Relaxed structures from a DFT study of the reaction O-H* + Hf(NMe2)4 → O-Hf(NMe2)3* + HNMe2 (first ligand exchange) on hydroxylated anatase TiO2(001), with 4.7 terminal OH per nm²

They can include metastable forms and reference structures, such as a clean host or a free molecule. Learned potentials proposed many of the starting structures, and made any amorphous part.

A slab (H12O78Ti36), relaxed in r2SCAN+rVV10 with the first 63 atoms held:
126
Lattice="11.3252 0 0 0 11.3252 0 0 0 32.5" pbc="T T F"
H 8.209 0.358 6
H 1.219 0.565 6.51
H 5.074 3.08 6.616
O 7.602 0.597 6.709
H 11.316 2.146 6.725
O 0.296 0.587 6.818
O 3.492 0.589 6.821
H 3.692 1.567 6.768
H 7.426 2.144 6.76
O 11.254 3.138 6.787
O 4.137 3.077 6.883
O 7.269 3.125 6.881
O 0.017 5.879 7.621
O 3.733 5.895 7.627
O 7.56 5.909 7.598
O 11.28 9.149 7.622
O 3.805 9.166 7.598
O 7.571 9.197 7.658
Ti 11.31 4.165 8.206
Ti 3.755 10.856 8.22
Ti 7.536 10.867 8.233
Ti 3.772 4.221 8.28
Ti 7.527 4.213 8.252
Ti 11.322 10.812 8.269
Ti -0.001 7.499 8.414
Ti 3.772 7.538 8.405
Ti 7.549 7.511 8.417
O 5.666 11.151 8.643
O 1.909 3.917 8.657
O 9.411 4.004 8.693
O 9.453 11.131 8.65
O 5.644 4.198 8.778
O 5.663 7.532 8.775
O 9.434 7.519 8.785
O 1.884 7.566 8.78
O 1.871 10.9 8.752
O 3.765 3.738 10.233
O 7.541 3.722 10.218
O 11.323 3.737 10.187
O 7.551 11.246 10.197
O 11.315 11.25 10.237
O 3.781 11.277 10.204
O 3.774 7.502 10.328
O 7.546 7.479 10.333
O 11.324 7.494 10.337
Ti 1.874 3.714 10.639
Ti 9.431 3.734 10.633
Ti 5.655 11.305 10.639
Ti 9.438 11.298 10.65
Ti 5.659 3.75 10.664
Ti 1.887 7.501 10.727
Ti 5.658 7.518 10.728
Ti 9.437 7.509 10.728
Ti 1.89 11.271 10.658
O 1.876 1.839 11.058
O 5.665 1.846 11.06
O 9.434 1.844 11.06
O 1.883 5.615 11.093
O 5.657 5.631 11.125
O 9.435 5.617 11.103
O 1.894 9.389 11.119
O 5.66 9.404 11.093
O 9.427 9.398 11.096
O 5.644 11.287 12.607
O 9.438 11.294 12.636
O 1.87 3.72 12.672
O 5.666 3.721 12.694
O 9.431 3.723 12.68
O 1.886 7.511 12.671
O 5.657 7.517 12.699
O 9.429 7.508 12.687
O 1.884 11.294 12.656
Ti 1.885 9.413 13.039
Ti 5.654 9.409 13.03
Ti 9.428 9.414 13.028
Ti 5.649 1.829 13.084
Ti 1.883 1.86 13.106
Ti 9.427 1.864 13.095
Ti 1.882 5.611 13.096
Ti 5.668 5.589 13.126
Ti 9.434 5.601 13.127
O 3.768 9.41 13.435
O 7.542 9.407 13.421
O 11.32 9.381 13.425
O 3.761 1.841 13.537
O 7.552 1.809 13.507
O 11.315 1.805 13.548
O 3.776 5.612 13.53
O 11.323 5.596 13.541
O 7.541 5.616 13.575
O 5.669 1.45 14.983
O 1.895 6.04 14.99
O 1.878 9.43 14.993
O 9.432 9.427 14.973
O 5.658 9.475 14.979
O 1.877 1.717 15.095
O 9.413 1.702 15.091
O 5.631 5.795 15.112
O 9.453 5.872 15.068
Ti 7.542 9.401 15.344
Ti 11.316 9.403 15.339
Ti 3.77 9.435 15.355
Ti 0.003 1.434 15.515
Ti 3.787 1.424 15.521
Ti 7.543 1.383 15.477
Ti 0.01 6.093 15.509
Ti 3.77 6.104 15.482
Ti 7.556 6.056 15.557
O 3.805 7.783 16.118
O 7.527 7.775 16.126
O 11.304 7.796 16.145
O 7.59 11.051 16.139
O 11.295 11.095 16.099
O 3.732 11.065 16.161
O 4.064 2.495 16.907
O 7.219 2.496 16.91
O 0.245 5.026 16.901
O 3.424 4.978 16.903
O 11.276 2.486 17.04
H 3.857 3.473 16.976
H 0.101 4.044 17.013
H 7.548 4.055 17.042
O 7.614 5.046 16.989
H 6.288 2.484 17.198
H 2.491 4.984 17.18
H 10.736 2.208 17.788

A slab (C8H36HfN4O78Ti36), relaxed in r2SCAN+rVV10 with the first 63 atoms held:
163
Lattice="11.3252 0 0 0 11.3252 0 0 0 32.5" pbc="T T F"
H 8.209 0.358 6
H 1.219 0.565 6.51
H 5.074 3.08 6.616
O 7.602 0.597 6.709
H 11.316 2.146 6.725
O 0.296 0.587 6.818
O 3.492 0.589 6.821
H 3.692 1.567 6.768
H 7.426 2.144 6.76
O 11.254 3.138 6.787
O 4.137 3.077 6.883
O 7.269 3.125 6.881
O 0.017 5.879 7.621
O 3.733 5.895 7.627
O 7.56 5.909 7.598
O 11.28 9.149 7.622
O 3.805 9.166 7.598
O 7.571 9.197 7.658
Ti 11.31 4.165 8.206
Ti 3.755 10.856 8.22
Ti 7.536 10.867 8.233
Ti 3.772 4.221 8.28
Ti 7.527 4.213 8.252
Ti 11.322 10.812 8.269
Ti -0.001 7.499 8.414
Ti 3.772 7.538 8.405
Ti 7.549 7.511 8.417
O 5.666 11.151 8.643
O 1.909 3.917 8.657
O 9.411 4.004 8.693
O 9.453 11.131 8.65
O 5.644 4.198 8.778
O 5.663 7.532 8.775
O 9.434 7.519 8.785
O 1.884 7.566 8.78
O 1.871 10.9 8.752
O 3.765 3.738 10.233
O 7.541 3.722 10.218
O 11.323 3.737 10.187
O 7.551 11.246 10.197
O 11.315 11.25 10.237
O 3.781 11.277 10.204
O 3.774 7.502 10.328
O 7.546 7.479 10.333
O 11.324 7.494 10.337
Ti 1.874 3.714 10.639
Ti 9.431 3.734 10.633
Ti 5.655 11.305 10.639
Ti 9.438 11.298 10.65
Ti 5.659 3.75 10.664
Ti 1.887 7.501 10.727
Ti 5.658 7.518 10.728
Ti 9.437 7.509 10.728
Ti 1.89 11.271 10.658
O 1.876 1.839 11.058
O 5.665 1.846 11.06
O 9.434 1.844 11.06
O 1.883 5.615 11.093
O 5.657 5.631 11.125
O 9.435 5.617 11.103
O 1.894 9.389 11.119
O 5.66 9.404 11.093
O 9.427 9.398 11.096
O 5.621 11.28 12.59
O 9.46 11.299 12.634
O 1.883 3.724 12.674
O 5.67 3.725 12.693
O 9.41 3.727 12.681
O 1.877 7.511 12.673
O 5.663 7.518 12.703
O 9.425 7.513 12.69
O 1.881 11.294 12.655
Ti 1.871 9.412 13.044
Ti 5.647 9.406 13.029
Ti 9.447 9.418 13.032
Ti 5.635 1.819 13.061
Ti 1.877 1.857 13.112
Ti 9.452 1.865 13.096
Ti 1.856 5.608 13.102
Ti 5.659 5.582 13.121
Ti 9.45 5.602 13.127
O 3.766 9.418 13.441
O 11.32 9.403 13.439
O 7.541 9.467 13.421
O 7.543 1.806 13.481
O 3.766 1.863 13.521
O 3.786 5.628 13.546
O 11.315 5.577 13.523
O 11.319 1.845 13.564
O 7.529 5.643 13.582
O 5.656 1.313 14.926
O 1.894 6.034 14.995
O 1.881 9.403 14.998
O 5.66 9.436 14.986
O 9.425 9.425 14.978
O 1.909 1.645 15.077
O 9.395 1.672 15.07
O 9.425 5.884 15.072
O 5.646 5.732 15.159
Ti 7.543 9.441 15.328
Ti 7.53 1.391 15.404
Ti 3.762 9.412 15.36
Ti 11.318 9.433 15.383
Ti 3.791 1.382 15.488
Ti 3.764 6.074 15.488
Ti 7.555 6.069 15.529
Ti 11.322 1.46 15.558
Ti 0.015 6.114 15.555
O 3.813 7.75 16.131
O 7.548 7.753 16.092
O 11.287 7.846 16.225
O 3.741 11.03 16.179
O 7.582 11.06 16.151
O 11.303 11.081 16.17
O 7.088 2.699 16.63
O 4.18 2.517 16.817
H 6.129 2.7 16.846
O 11.305 2.547 16.935
H 3.854 3.461 16.916
O 3.355 4.936 16.9
O 0.142 5.075 16.89
H 0.037 3.563 16.954
H 7.539 4.113 16.982
H 2.399 4.896 17.083
O 7.706 5.105 17.124
H 5.413 8.565 17.932
H 10.025 5.752 18.087
H 9.152 7.933 18.054
H 7.064 8.631 18.556
H 7.973 1.861 18.826
H 9.017 3.264 18.812
H 3.9 6.744 18.849
H 10.756 7.945 18.789
C 6.048 8.311 18.792
C 9.73 7.594 18.914
N 9.685 6.117 18.986
N 5.994 6.898 19.09
Hf 7.493 5.562 19.339
C 8.246 2.752 19.404
N 7.098 3.609 19.647
C 4.684 6.512 19.58
H 5.698 8.913 19.646
H 5.626 2.099 19.741
H 0.339 5.892 19.693
H 4.635 5.433 19.757
H 9.314 8.007 19.836
C 10.647 5.627 19.993
H 10.578 4.543 20.075
H 8.712 2.414 20.344
C 6.048 2.911 20.35
H 4.44 7.023 20.524
H 5.235 3.591 20.61
H 10.411 6.074 20.957
H 6.42 2.467 21.285
N 7.753 5.989 21.347
H 7.109 7.988 21.252
H 8.427 4.071 21.891
C 7.526 7.277 21.967
C 8.236 5.049 22.337
H 8.454 7.711 22.376
H 9.17 5.389 22.815
H 6.822 7.199 22.81
H 7.505 4.912 23.147

A slab (C8H36HfN4O78Ti36), relaxed in r2SCAN+rVV10 with the first 63 atoms held:
163
Lattice="11.3252 0 0 0 11.3252 0 0 0 32.5" pbc="T T F"
H 8.209 0.358 6
H 1.219 0.565 6.51
H 5.074 3.08 6.616
O 7.602 0.597 6.709
H 11.316 2.146 6.725
O 0.296 0.587 6.818
O 3.492 0.589 6.821
H 3.692 1.567 6.768
H 7.426 2.144 6.76
O 11.254 3.138 6.787
O 4.137 3.077 6.883
O 7.269 3.125 6.881
O 0.017 5.879 7.621
O 3.733 5.895 7.627
O 7.56 5.909 7.598
O 11.28 9.149 7.622
O 3.805 9.166 7.598
O 7.571 9.197 7.658
Ti 11.31 4.165 8.206
Ti 3.755 10.856 8.22
Ti 7.536 10.867 8.233
Ti 3.772 4.221 8.28
Ti 7.527 4.213 8.252
Ti 11.322 10.812 8.269
Ti -0.001 7.499 8.414
Ti 3.772 7.538 8.405
Ti 7.549 7.511 8.417
O 5.666 11.151 8.643
O 1.909 3.917 8.657
O 9.411 4.004 8.693
O 9.453 11.131 8.65
O 5.644 4.198 8.778
O 5.663 7.532 8.775
O 9.434 7.519 8.785
O 1.884 7.566 8.78
O 1.871 10.9 8.752
O 3.765 3.738 10.233
O 7.541 3.722 10.218
O 11.323 3.737 10.187
O 7.551 11.246 10.197
O 11.315 11.25 10.237
O 3.781 11.277 10.204
O 3.774 7.502 10.328
O 7.546 7.479 10.333
O 11.324 7.494 10.337
Ti 1.874 3.714 10.639
Ti 9.431 3.734 10.633
Ti 5.655 11.305 10.639
Ti 9.438 11.298 10.65
Ti 5.659 3.75 10.664
Ti 1.887 7.501 10.727
Ti 5.658 7.518 10.728
Ti 9.437 7.509 10.728
Ti 1.89 11.271 10.658
O 1.876 1.839 11.058
O 5.665 1.846 11.06
O 9.434 1.844 11.06
O 1.883 5.615 11.093
O 5.657 5.631 11.125
O 9.435 5.617 11.103
O 1.894 9.389 11.119
O 5.66 9.404 11.093
O 9.427 9.398 11.096
O 5.642 11.3 12.635
O 9.426 11.281 12.604
O 1.888 3.726 12.67
O 5.642 3.727 12.69
O 9.435 3.719 12.687
O 1.848 7.513 12.658
O 5.694 7.516 12.695
O 9.427 7.507 12.693
O 1.898 11.294 12.667
Ti 1.87 9.418 13.036
Ti 5.679 9.418 13.032
Ti 9.423 9.402 13.035
Ti 5.668 1.848 13.123
Ti 9.41 1.826 13.085
Ti 1.883 1.872 13.107
Ti 1.865 5.621 13.08
Ti 5.681 5.595 13.115
Ti 9.428 5.577 13.12
O 3.771 9.355 13.411
O 7.55 9.442 13.441
O 11.315 9.417 13.439
O 0.008 1.82 13.526
O 7.537 1.863 13.515
O 3.776 5.642 13.504
O 11.317 5.594 13.53
O 3.753 1.825 13.572
O 7.546 5.614 13.577
O 9.448 1.353 14.956
O 1.888 6.09 14.958
O 1.886 9.343 14.986
O 5.653 9.425 14.976
O 9.434 9.425 14.994
O 5.644 1.629 15.079
O 1.862 1.788 15.136
O 5.629 5.764 15.108
O 9.457 5.829 15.084
Ti 3.771 9.36 15.306
Ti 3.767 6.059 15.429
Ti 7.549 9.402 15.388
Ti 11.316 9.395 15.362
Ti 3.767 1.433 15.532
Ti 7.568 1.37 15.537
Ti 11.307 1.391 15.476
Ti 0.011 6.089 15.492
Ti 7.555 6.037 15.564
O 3.715 11.072 16.005
O 3.828 7.725 16.114
O 0.08 11.049 16.14
O 7.52 7.743 16.155
O 11.291 7.772 16.169
O 7.512 10.978 16.245
O 3.328 4.796 16.732
O 7.805 2.476 16.803
O 0.35 4.955 16.83
O 10.835 2.537 16.853
H 0.017 4.011 16.897
H 7.711 3.971 16.913
H 2.354 4.792 16.857
H 9.868 2.566 17.005
O 7.584 4.98 16.975
H 3.718 3.309 17.071
O 3.875 2.324 17.2
H 5.327 9.883 17.668
H 6.236 2.847 18.047
H 2.917 9.441 18.031
H 6.119 11.137 18.601
H 4.691 4.553 18.69
C 5.329 10.373 18.651
H 2.308 4.248 18.915
N 5.951 2.881 19.03
H 0.685 3.563 19.041
C 2.982 9.985 18.986
N 4.046 10.957 18.964
H 2.017 10.466 19.15
H 6.338 4.968 19.165
C 5.521 4.264 19.337
Hf 4.062 1.596 19.372
H 5.639 9.621 19.393
C 1.657 3.638 19.543
H 7.473 1.525 19.577
H 7.973 3.225 19.552
N 2.234 2.338 19.789
C 7.158 2.543 19.808
H 3.135 9.227 19.768
H 0.431 1.317 20.206
H 5.209 4.314 20.382
H 1.498 4.188 20.484
C 1.398 1.549 20.673
H 1.884 0.604 20.933
H 6.927 2.615 20.868
H 5.681 11.005 21.232
N 4.616 1.489 21.357
H 1.198 2.081 21.616
H 3.604 3.242 21.923
C 5.425 0.452 21.958
C 4.288 2.499 22.34
H 6.369 0.844 22.374
H 5.181 3.031 22.712
H 4.895 11.289 22.791
H 3.802 2.056 23.223

A slab (C8H36HfN4O78Ti36), relaxed in r2SCAN+rVV10 with the first 63 atoms held:
163
Lattice="11.3252 0 0 0 11.3252 0 0 0 32.5" pbc="T T F"
H 8.209 0.358 6
H 1.219 0.565 6.51
H 5.074 3.08 6.616
O 7.602 0.597 6.709
H 11.316 2.146 6.725
O 0.296 0.587 6.818
O 3.492 0.589 6.821
H 3.692 1.567 6.768
H 7.426 2.144 6.76
O 11.254 3.138 6.787
O 4.137 3.077 6.883
O 7.269 3.125 6.881
O 0.017 5.879 7.621
O 3.733 5.895 7.627
O 7.56 5.909 7.598
O 11.28 9.149 7.622
O 3.805 9.166 7.598
O 7.571 9.197 7.658
Ti 11.31 4.165 8.206
Ti 3.755 10.856 8.22
Ti 7.536 10.867 8.233
Ti 3.772 4.221 8.28
Ti 7.527 4.213 8.252
Ti 11.322 10.812 8.269
Ti -0.001 7.499 8.414
Ti 3.772 7.538 8.405
Ti 7.549 7.511 8.417
O 5.666 11.151 8.643
O 1.909 3.917 8.657
O 9.411 4.004 8.693
O 9.453 11.131 8.65
O 5.644 4.198 8.778
O 5.663 7.532 8.775
O 9.434 7.519 8.785
O 1.884 7.566 8.78
O 1.871 10.9 8.752
O 3.765 3.738 10.233
O 7.541 3.722 10.218
O 11.323 3.737 10.187
O 7.551 11.246 10.197
O 11.315 11.25 10.237
O 3.781 11.277 10.204
O 3.774 7.502 10.328
O 7.546 7.479 10.333
O 11.324 7.494 10.337
Ti 1.874 3.714 10.639
Ti 9.431 3.734 10.633
Ti 5.655 11.305 10.639
Ti 9.438 11.298 10.65
Ti 5.659 3.75 10.664
Ti 1.887 7.501 10.727
Ti 5.658 7.518 10.728
Ti 9.437 7.509 10.728
Ti 1.89 11.271 10.658
O 1.876 1.839 11.058
O 5.665 1.846 11.06
O 9.434 1.844 11.06
O 1.883 5.615 11.093
O 5.657 5.631 11.125
O 9.435 5.617 11.103
O 1.894 9.389 11.119
O 5.66 9.404 11.093
O 9.427 9.398 11.096
O 5.638 11.3 12.636
O 9.424 11.278 12.595
O 1.89 3.726 12.669
O 5.637 3.728 12.69
O 9.436 3.719 12.688
O 1.845 7.513 12.662
O 5.692 7.516 12.695
O 9.43 7.509 12.692
O 1.903 11.297 12.668
Ti 1.868 9.419 13.038
Ti 5.678 9.418 13.033
Ti 9.423 9.401 13.036
Ti 9.407 1.822 13.075
Ti 1.889 1.874 13.11
Ti 5.665 1.85 13.118
Ti 1.862 5.621 13.084
Ti 5.675 5.597 13.117
Ti 9.432 5.577 13.12
O 3.769 9.352 13.412
O 7.549 9.444 13.444
O 11.313 9.429 13.442
O 0.011 1.826 13.523
O 7.536 1.866 13.504
O 3.772 5.642 13.512
O 11.318 5.592 13.534
O 3.753 1.829 13.578
O 7.544 5.615 13.572
O 9.442 1.289 14.924
O 1.885 6.069 14.971
O 1.885 9.355 14.987
O 5.651 9.421 14.977
O 9.433 9.429 14.997
O 5.65 1.629 15.071
O 5.627 5.769 15.109
O 9.457 5.849 15.077
O 1.867 1.797 15.153
Ti 3.77 9.36 15.307
Ti 3.762 6.053 15.443
Ti 7.547 9.402 15.392
Ti 11.314 9.412 15.368
Ti 3.777 1.442 15.542
Ti 7.571 1.357 15.516
Ti 11.295 1.398 15.457
Ti 0.009 6.099 15.504
Ti 7.555 6.044 15.552
O 3.721 11.08 16
O 3.817 7.725 16.116
O 7.517 7.745 16.162
O 11.298 7.785 16.171
O 0.083 11.062 16.151
O 7.5 10.975 16.251
O 7.853 2.485 16.753
O 10.748 2.586 16.758
O 3.35 4.796 16.76
H 9.773 2.603 16.886
H 7.746 3.961 16.865
H 11.283 4.045 16.892
H 2.387 4.792 16.939
O 0.308 4.985 16.868
O 7.604 4.969 16.946
H 3.787 3.304 17.111
O 3.954 2.32 17.224
H 5.282 9.925 17.679
H 1.674 2.067 18.029
H 6.185 3.115 18.02
H 2.774 9.699 17.986
H 4.651 4.794 18.719
C 5.287 10.376 18.681
H 6.142 11.068 18.697
H 0.977 3.478 18.836
C 1.363 2.463 18.996
N 6.007 3.196 19.023
H 6.337 5.294 18.95
C 2.9 10.194 18.961
N 4.051 11.062 18.977
H 1.989 10.76 19.164
H 8.058 3.653 19.296
C 5.567 4.59 19.272
Hf 4.251 1.68 19.433
H 0.525 1.846 19.35
H 7.646 1.933 19.432
H 5.5 9.574 19.404
C 7.315 2.943 19.666
H 2.988 9.396 19.713
N 2.463 2.456 19.946
H 5.377 4.724 20.336
H 7.214 3.05 20.742
C 2.013 2.943 21.234
H 1.636 3.973 21.156
N 4.995 1.396 21.331
H 4.897 10.619 21.317
H 1.189 2.327 21.623
H 5.147 3.436 21.864
C 5.184 0.109 21.978
H 2.817 2.925 21.965
C 5.307 2.44 22.283
H 6.231 11.284 22.282
H 6.349 2.386 22.635
H 4.573 0.034 22.891
H 4.673 2.362 23.18

A slab (H12O78Ti36), relaxed in r2SCAN+rVV10 with the first 63 atoms held:
126
Lattice="11.3252 0 0 0 11.3252 0 0 0 32.5" pbc="T T F"
H 8.209 0.358 6
H 1.219 0.565 6.51
H 5.074 3.08 6.616
O 7.602 0.597 6.709
H 11.316 2.146 6.725
O 0.296 0.587 6.818
O 3.492 0.589 6.821
H 3.692 1.567 6.768
H 7.426 2.144 6.76
O 11.254 3.138 6.787
O 4.137 3.077 6.883
O 7.269 3.125 6.881
O 0.017 5.879 7.621
O 3.733 5.895 7.627
O 7.56 5.909 7.598
O 11.28 9.149 7.622
O 3.805 9.166 7.598
O 7.571 9.197 7.658
Ti 11.31 4.165 8.206
Ti 3.755 10.856 8.22
Ti 7.536 10.867 8.233
Ti 3.772 4.221 8.28
Ti 7.527 4.213 8.252
Ti 11.322 10.812 8.269
Ti -0.001 7.499 8.414
Ti 3.772 7.538 8.405
Ti 7.549 7.511 8.417
O 5.666 11.151 8.643
O 1.909 3.917 8.657
O 9.411 4.004 8.693
O 9.453 11.131 8.65
O 5.644 4.198 8.778
O 5.663 7.532 8.775
O 9.434 7.519 8.785
O 1.884 7.566 8.78
O 1.871 10.9 8.752
O 3.765 3.738 10.233
O 7.541 3.722 10.218
O 11.323 3.737 10.187
O 7.551 11.246 10.197
O 11.315 11.25 10.237
O 3.781 11.277 10.204
O 3.774 7.502 10.328
O 7.546 7.479 10.333
O 11.324 7.494 10.337
Ti 1.874 3.714 10.639
Ti 9.431 3.734 10.633
Ti 5.655 11.305 10.639
Ti 9.438 11.298 10.65
Ti 5.659 3.75 10.664
Ti 1.887 7.501 10.727
Ti 5.658 7.518 10.728
Ti 9.437 7.509 10.728
Ti 1.89 11.271 10.658
O 1.876 1.839 11.058
O 5.665 1.846 11.06
O 9.434 1.844 11.06
O 1.883 5.615 11.093
O 5.657 5.631 11.125
O 9.435 5.617 11.103
O 1.894 9.389 11.119
O 5.66 9.404 11.093
O 9.427 9.398 11.096
O 5.644 11.288 12.609
O 9.438 11.294 12.636
O 1.871 3.72 12.672
O 5.667 3.721 12.694
O 9.432 3.723 12.68
O 1.886 7.512 12.669
O 5.657 7.517 12.698
O 9.431 7.507 12.687
O 1.886 11.294 12.657
Ti 1.885 9.414 13.039
Ti 5.655 9.41 13.03
Ti 9.429 9.413 13.028
Ti 5.65 1.832 13.086
Ti 1.885 1.861 13.106
Ti 9.428 1.863 13.094
Ti 1.883 5.612 13.096
Ti 5.668 5.59 13.126
Ti 9.436 5.6 13.127
O 3.769 9.408 13.435
O 7.543 9.404 13.42
O 11.321 9.383 13.425
O 3.761 1.84 13.539
O 7.552 1.808 13.506
O 11.316 1.801 13.546
O -0.001 5.595 13.541
O 3.777 5.611 13.53
O 7.543 5.615 13.575
O 5.67 1.467 14.99
O 1.896 6.049 14.987
O 1.879 9.429 14.993
O 9.432 9.427 14.972
O 5.659 9.475 14.978
O 1.876 1.72 15.098
O 9.414 1.699 15.089
O 5.632 5.797 15.111
O 9.455 5.87 15.069
Ti 7.543 9.399 15.342
Ti 11.317 9.405 15.34
Ti 3.771 9.435 15.356
Ti 0.005 1.434 15.511
Ti 3.787 1.427 15.525
Ti 7.545 1.382 15.477
Ti 0.013 6.095 15.509
Ti 3.77 6.106 15.482
Ti 7.557 6.055 15.556
O 3.807 7.785 16.12
O 7.529 7.774 16.125
O 11.303 7.796 16.146
O 7.587 11.05 16.136
O 11.296 11.094 16.098
O 3.735 11.066 16.16
O 4.047 2.491 16.918
O 7.25 2.489 16.922
O 0.259 5.028 16.9
O 3.419 4.98 16.9
O 11.26 2.494 17.032
H 3.849 3.47 16.983
H 0.113 4.044 17.004
H 7.557 4.052 17.04
O 7.612 5.044 16.987
H 6.33 2.467 17.24
H 2.484 4.987 17.174
H 10.642 2.258 17.733

A slab (C6H29HfN3O78Ti36), relaxed in r2SCAN+rVV10 with the first 63 atoms held:
153
Lattice="11.3252 0 0 0 11.3252 0 0 0 32.5" pbc="T T F"
H 8.209 0.358 6
H 1.219 0.565 6.51
H 5.074 3.08 6.616
O 7.602 0.597 6.709
H 11.316 2.146 6.725
O 0.296 0.587 6.818
O 3.492 0.589 6.821
H 3.692 1.567 6.768
H 7.426 2.144 6.76
O 11.254 3.138 6.787
O 4.137 3.077 6.883
O 7.269 3.125 6.881
O 0.017 5.879 7.621
O 3.733 5.895 7.627
O 7.56 5.909 7.598
O 11.28 9.149 7.622
O 3.805 9.166 7.598
O 7.571 9.197 7.658
Ti 11.31 4.165 8.206
Ti 3.755 10.856 8.22
Ti 7.536 10.867 8.233
Ti 3.772 4.221 8.28
Ti 7.527 4.213 8.252
Ti 11.322 10.812 8.269
Ti -0.001 7.499 8.414
Ti 3.772 7.538 8.405
Ti 7.549 7.511 8.417
O 5.666 11.151 8.643
O 1.909 3.917 8.657
O 9.411 4.004 8.693
O 9.453 11.131 8.65
O 5.644 4.198 8.778
O 5.663 7.532 8.775
O 9.434 7.519 8.785
O 1.884 7.566 8.78
O 1.871 10.9 8.752
O 3.765 3.738 10.233
O 7.541 3.722 10.218
O 11.323 3.737 10.187
O 7.551 11.246 10.197
O 11.315 11.25 10.237
O 3.781 11.277 10.204
O 3.774 7.502 10.328
O 7.546 7.479 10.333
O 11.324 7.494 10.337
Ti 1.874 3.714 10.639
Ti 9.431 3.734 10.633
Ti 5.655 11.305 10.639
Ti 9.438 11.298 10.65
Ti 5.659 3.75 10.664
Ti 1.887 7.501 10.727
Ti 5.658 7.518 10.728
Ti 9.437 7.509 10.728
Ti 1.89 11.271 10.658
O 1.876 1.839 11.058
O 5.665 1.846 11.06
O 9.434 1.844 11.06
O 1.883 5.615 11.093
O 5.657 5.631 11.125
O 9.435 5.617 11.103
O 1.894 9.389 11.119
O 5.66 9.404 11.093
O 9.427 9.398 11.096
O 1.904 11.289 12.646
O 5.636 11.287 12.612
O 9.428 11.298 12.637
O 1.863 3.719 12.671
O 5.662 3.726 12.696
O 9.441 3.729 12.68
O 1.9 7.498 12.697
O 5.655 7.516 12.693
O 9.421 7.521 12.669
Ti 1.904 9.404 13.042
Ti 5.646 9.412 13.035
Ti 9.427 9.419 13.025
Ti 1.883 1.839 13.108
Ti 5.641 1.837 13.084
Ti 9.437 1.865 13.094
Ti 1.904 5.583 13.111
Ti 5.649 5.599 13.133
Ti 9.425 5.609 13.087
O 3.775 9.393 13.449
O 7.54 9.418 13.428
O 11.324 9.422 13.411
O 7.546 1.815 13.512
O 11.31 1.823 13.534
O 3.766 1.853 13.534
O 0.001 5.65 13.513
O 7.552 5.607 13.546
O 3.764 5.591 13.569
O 5.663 1.453 14.991
O 9.456 6.015 14.994
O 5.66 9.431 14.993
O 9.436 9.399 14.972
O 1.882 9.454 14.986
O 1.884 1.593 15.056
O 9.405 1.708 15.089
O 1.831 5.799 15.118
O 5.692 5.875 15.089
Ti 7.543 9.407 15.346
Ti 11.323 9.448 15.32
Ti 11.322 6.135 15.445
Ti 3.772 9.398 15.393
Ti 3.779 1.386 15.52
Ti 7.54 1.394 15.464
Ti 11.318 1.433 15.524
Ti 7.564 6.093 15.511
Ti 3.786 6.054 15.578
O 0.047 7.791 16.103
O 7.591 11.057 16.132
O 11.284 11.063 16.14
O 3.736 7.795 16.209
O 7.553 7.781 16.155
O 3.755 11.036 16.203
O 0.054 2.463 16.948
O 3.963 2.493 16.893
O 7.195 2.549 16.878
H 3.904 3.52 16.892
O 3.768 4.978 16.891
O 7.886 5.023 16.915
H 7.653 4.049 16.956
O 10.902 5.147 17.034
H 6.249 2.571 17.109
H 9.92 5.079 17.057
H 2.514 5.067 18.002
H 1.809 0.955 18.133
H 0.901 6.845 18.32
Hf 0.239 3.616 18.524
N 1.947 5.087 18.883
C 1.584 6.507 19.097
H 2.483 7.129 19.069
C 1.777 0.989 19.221
H 8.393 5.447 19.391
H 10.036 6.079 19.446
H 1.33 0.049 19.577
H 2.816 1.017 19.584
H 8.029 3.003 19.601
N 9.902 3.978 19.597
N 1.014 2.132 19.689
H 3.277 3.656 19.676
H 9.426 1.952 19.876
C 2.919 4.655 19.915
H 3.764 5.348 19.94
C 9.377 5.309 19.855
C 9.012 2.941 20.084
H 1.106 6.618 20.071
H 2.437 4.637 20.893
H 9.279 5.49 20.935
C 0.921 2.12 21.136
H 8.861 3.026 21.17
H 0.449 1.193 21.495
H 0.325 2.962 21.496
H 1.914 2.176 21.607
